Relaxed surfaces of Sc6As5S (C2/m)

Miller indices refer to the conventional cell with roughly a = 6.7 Å, b = 11.5 Å, c = 6.7 Å, beta = 109.5°. A slab's termination, or an adsorbate's site, needn't be the most stable one. Unless it was free, the lattice is the bulk crystal's, which may come from another functional.

A (10-1) slab with H added as an adsorbate (15 As, 1 H, 3 S and 18 Sc atoms), relaxed in RPBE with the first 24 atoms held:
37
Lattice="7.7691 0 0 0 11.6557 0 0 0 20.3999" pbc="T T F"
As 1.948 5.828 6.029
As 1.937 1.947 6.093
As 5.839 1.954 6.075
As 1.937 9.709 6.093
As 5.839 9.702 6.075
S 5.827 5.828 6.222
Sc 3.883 0 6.307
Sc 0.008 3.88 6.323
Sc 3.885 3.881 6.323
Sc 0.008 7.776 6.323
Sc 3.885 7.775 6.323
Sc 0.009 0 6.364
S 0.004 0 8.95
As 3.888 0 8.95
Sc 5.83 1.94 8.945
As 0.004 3.885 8.95
As 3.888 3.883 8.95
Sc 1.952 5.828 8.932
As 0.004 7.771 8.95
As 3.888 7.773 8.95
Sc 5.83 9.716 8.945
Sc 1.946 1.94 8.954
Sc 5.824 5.828 8.968
Sc 1.946 9.716 8.954
Sc 0.028 11.636 11.513
Sc 0.086 3.962 11.573
Sc 3.805 3.96 11.574
Sc 3.905 7.787 11.57
Sc 7.756 7.788 11.57
Sc 3.865 11.64 11.573
S 1.949 5.864 11.699
As 1.936 1.965 11.845
As 5.839 2.099 11.794
As 1.938 9.711 11.824
As 5.839 9.717 11.815
As 5.829 5.836 11.879
H 5.878 0.708 12.628

A (10-1) slab with H added as an adsorbate (15 As, 1 H, 3 S and 18 Sc atoms), relaxed in RPBE with the first 24 atoms held:
37
Lattice="7.7691 0 0 0 11.6557 0 0 0 20.3999" pbc="T T F"
As 1.948 5.828 6.029
As 1.937 1.947 6.093
As 5.839 1.954 6.075
As 1.937 9.709 6.093
As 5.839 9.702 6.075
S 5.827 5.828 6.222
Sc 3.883 0 6.307
Sc 0.008 3.88 6.323
Sc 3.885 3.881 6.323
Sc 0.008 7.776 6.323
Sc 3.885 7.775 6.323
Sc 0.009 0 6.364
S 0.004 0 8.95
As 3.888 0 8.95
Sc 5.83 1.94 8.945
As 0.004 3.885 8.95
As 3.888 3.883 8.95
Sc 1.952 5.828 8.932
As 0.004 7.771 8.95
As 3.888 7.773 8.95
Sc 5.83 9.716 8.945
Sc 1.946 1.94 8.954
Sc 5.824 5.828 8.968
Sc 1.946 9.716 8.954
Sc 7.737 11.634 11.511
Sc 3.977 3.958 11.576
Sc 7.691 3.961 11.574
Sc 0.023 7.793 11.569
Sc 3.874 7.792 11.569
Sc 3.934 11.637 11.571
S 1.952 5.847 11.686
As 5.845 1.959 11.831
As 1.942 2.098 11.809
As 1.941 9.721 11.836
As 5.843 9.718 11.806
As 5.831 5.889 11.901
H 1.879 0.775 12.717

A (10-1) slab with OH added as an adsorbate (15 As, 1 H, 1 O, 3 S and 18 Sc atoms), relaxed in RPBE with the first 24 atoms held:
38
Lattice="7.7691 0 0 0 11.6557 0 0 0 20.3999" pbc="T T F"
As 1.948 5.828 6.029
As 1.937 1.947 6.093
As 5.839 1.954 6.075
As 1.937 9.709 6.093
As 5.839 9.702 6.075
S 5.827 5.828 6.222
Sc 3.883 0 6.307
Sc 0.008 3.88 6.323
Sc 3.885 3.881 6.323
Sc 0.008 7.776 6.323
Sc 3.885 7.775 6.323
Sc 0.009 0 6.364
S 0.004 0 8.95
As 3.888 0 8.95
Sc 5.83 1.94 8.945
As 0.004 3.885 8.95
As 3.888 3.883 8.95
Sc 1.952 5.828 8.932
As 0.004 7.771 8.95
As 3.888 7.773 8.95
Sc 5.83 9.716 8.945
Sc 1.946 1.94 8.954
Sc 5.824 5.828 8.968
Sc 1.946 9.716 8.954
Sc 7.764 0.008 11.541
Sc 3.894 0.002 11.594
Sc 0.009 3.881 11.579
Sc 3.898 3.882 11.582
S 1.916 5.791 11.629
Sc 7.762 7.783 11.582
As 1.946 1.955 11.814
As 5.835 1.951 11.792
As 5.867 5.792 11.808
As 1.9 9.746 11.764
As 5.862 9.738 11.775
Sc 3.866 7.756 12.049
O 3.742 7.702 13.928
H 3.578 8.163 14.758

A (10-1) slab (15 As, 3 S and 18 Sc atoms), relaxed in RPBE with the first 24 atoms held:
36
Lattice="7.7691 0 0 0 11.6557 0 0 0 20.3999" pbc="T T F"
As 1.948 5.828 6.029
As 1.937 1.947 6.093
As 5.839 1.954 6.075
As 1.937 9.709 6.093
As 5.839 9.702 6.075
S 5.827 5.828 6.222
Sc 3.883 0 6.307
Sc 0.008 3.88 6.323
Sc 3.885 3.881 6.323
Sc 0.008 7.776 6.323
Sc 3.885 7.775 6.323
Sc 0.009 0 6.364
S 0.004 0 8.95
As 3.888 0 8.95
Sc 5.83 1.94 8.945
As 0.004 3.885 8.95
As 3.888 3.883 8.95
Sc 1.952 5.828 8.932
As 0.004 7.771 8.95
As 3.888 7.773 8.95
Sc 5.83 9.716 8.945
Sc 1.946 1.94 8.954
Sc 5.824 5.828 8.968
Sc 1.946 9.716 8.954
Sc 7.756 11.644 11.537
Sc 3.881 3.868 11.577
Sc 7.756 3.866 11.576
Sc 3.88 7.762 11.573
Sc 7.757 7.764 11.576
Sc 3.884 11.643 11.594
S 1.934 5.811 11.668
As 1.926 1.941 11.824
As 5.828 1.934 11.807
As 1.926 9.69 11.822
As 5.829 9.698 11.804
As 5.817 5.814 11.87

A (131) slab with H added as an adsorbate (15 As, 1 H, 3 S and 18 Sc atoms), relaxed in RPBE with the first 24 atoms held:
37
Lattice="8.686 0 0 3.4732 10.4297 0 0 0 20.4043" pbc="T T F"
As 1.745 5.229 6.044
As 3.488 1.733 6.098
As 6.936 3.484 6.076
As 8.681 8.693 6.085
As 3.471 10.417 6.079
S 5.218 6.956 6.232
Sc 0.87 2.609 6.295
Sc 4.337 4.339 6.326
Sc 7.82 6.085 6.327
Sc 11.287 7.825 6.326
Sc 6.088 9.568 6.341
Sc 6.08 0.87 6.368
Sc 0 0.002 8.947
As 9.553 2.606 8.938
Sc 6.956 3.479 8.946
Sc 1.737 5.215 8.934
S 6.081 0.87 8.952
Sc 3.476 1.738 8.957
As 4.345 4.343 8.952
As 7.818 6.085 8.952
Sc 5.212 6.956 8.97
As 11.29 7.827 8.952
Sc 8.679 8.691 8.959
As 6.083 9.564 8.966
Sc 6.076 0.873 11.541
Sc 9.542 2.605 11.577
Sc 4.337 4.35 11.588
S 1.78 5.197 11.619
Sc 11.289 7.831 11.594
Sc 6.073 9.561 11.618
As 8.672 0.01 11.795
As 3.469 1.753 11.812
As 6.935 3.443 11.77
Sc 7.834 6.077 11.839
As 5.169 6.955 11.83
As 8.702 8.727 11.779
H 8.11 5.971 13.656

A (131) slab with H added as an adsorbate (15 As, 1 H, 3 S and 18 Sc atoms), relaxed in RPBE with the first 24 atoms held:
37
Lattice="8.686 0 0 3.4732 10.4297 0 0 0 20.4043" pbc="T T F"
As 1.745 5.229 6.044
As 3.488 1.733 6.098
As 6.936 3.484 6.076
As 8.681 8.693 6.085
As 3.471 10.417 6.079
S 5.218 6.956 6.232
Sc 0.87 2.609 6.295
Sc 4.337 4.339 6.326
Sc 7.82 6.085 6.327
Sc 11.287 7.825 6.326
Sc 6.088 9.568 6.341
Sc 6.08 0.87 6.368
Sc 0 0.002 8.947
As 9.553 2.606 8.938
Sc 6.956 3.479 8.946
Sc 1.737 5.215 8.934
S 6.081 0.87 8.952
Sc 3.476 1.738 8.957
As 4.345 4.343 8.952
As 7.818 6.085 8.952
Sc 5.212 6.956 8.97
As 11.29 7.827 8.952
Sc 8.679 8.691 8.959
As 6.083 9.564 8.966
Sc 6.044 0.909 11.512
Sc 9.577 2.733 11.558
Sc 4.369 4.344 11.574
Sc 7.816 6.083 11.576
Sc 2.635 7.769 11.558
Sc 6.183 9.51 11.609
S 1.758 5.241 11.685
As 0.129 0.079 11.804
As 3.481 1.758 11.838
As 6.966 3.483 11.84
As 5.223 6.938 11.887
As 8.741 8.674 11.855
H 11.043 9.941 12.641

A (131) slab with OH added as an adsorbate (15 As, 1 H, 1 O, 3 S and 18 Sc atoms), relaxed in RPBE with the first 24 atoms held:
38
Lattice="8.686 0 0 3.4732 10.4297 0 0 0 20.4043" pbc="T T F"
As 1.745 5.229 6.044
As 3.488 1.733 6.098
As 6.936 3.484 6.076
As 8.681 8.693 6.085
As 3.471 10.417 6.079
S 5.218 6.956 6.232
Sc 0.87 2.609 6.295
Sc 4.337 4.339 6.326
Sc 7.82 6.085 6.327
Sc 11.287 7.825 6.326
Sc 6.088 9.568 6.341
Sc 6.08 0.87 6.368
Sc 0 0.002 8.947
As 9.553 2.606 8.938
Sc 6.956 3.479 8.946
Sc 1.737 5.215 8.934
S 6.081 0.87 8.952
Sc 3.476 1.738 8.957
As 4.345 4.343 8.952
As 7.818 6.085 8.952
Sc 5.212 6.956 8.97
As 11.29 7.827 8.952
Sc 8.679 8.691 8.959
As 6.083 9.564 8.966
Sc 6.078 0.873 11.539
Sc 9.547 2.597 11.568
Sc 4.341 4.347 11.585
S 1.782 5.196 11.626
Sc 2.611 7.836 11.585
Sc 6.072 9.564 11.61
As 8.675 0.01 11.799
As 3.472 1.752 11.818
As 6.936 3.434 11.76
As 5.166 6.955 11.829
As 8.708 8.735 11.772
Sc 7.847 6.074 12.059
O 7.998 6.045 13.933
H 7.856 6.453 14.794

A (131) slab (15 As, 3 S and 18 Sc atoms), relaxed in RPBE with the first 24 atoms held:
36
Lattice="8.686 0 0 3.4732 10.4297 0 0 0 20.4043" pbc="T T F"
As 1.745 5.229 6.044
As 3.488 1.733 6.098
As 6.936 3.484 6.076
As 8.681 8.693 6.085
As 3.471 10.417 6.079
S 5.218 6.956 6.232
Sc 0.87 2.609 6.295
Sc 4.337 4.339 6.326
Sc 7.82 6.085 6.327
Sc 11.287 7.825 6.326
Sc 6.088 9.568 6.341
Sc 6.08 0.87 6.368
Sc 0 0.002 8.947
As 9.553 2.606 8.938
Sc 6.956 3.479 8.946
Sc 1.737 5.215 8.934
S 6.081 0.87 8.952
Sc 3.476 1.738 8.957
As 4.345 4.343 8.952
As 7.818 6.085 8.952
Sc 5.212 6.956 8.97
As 11.29 7.827 8.952
Sc 8.679 8.691 8.959
As 6.083 9.564 8.966
Sc 6.084 0.87 11.537
Sc 9.549 2.602 11.565
Sc 4.35 4.345 11.58
Sc 7.816 6.085 11.58
Sc 2.614 7.831 11.58
Sc 6.08 9.56 11.611
S 10.42 5.214 11.676
As 8.676 0.007 11.809
As 3.481 1.752 11.828
As 6.957 3.476 11.821
As 8.701 8.686 11.83
As 5.205 6.94 11.864
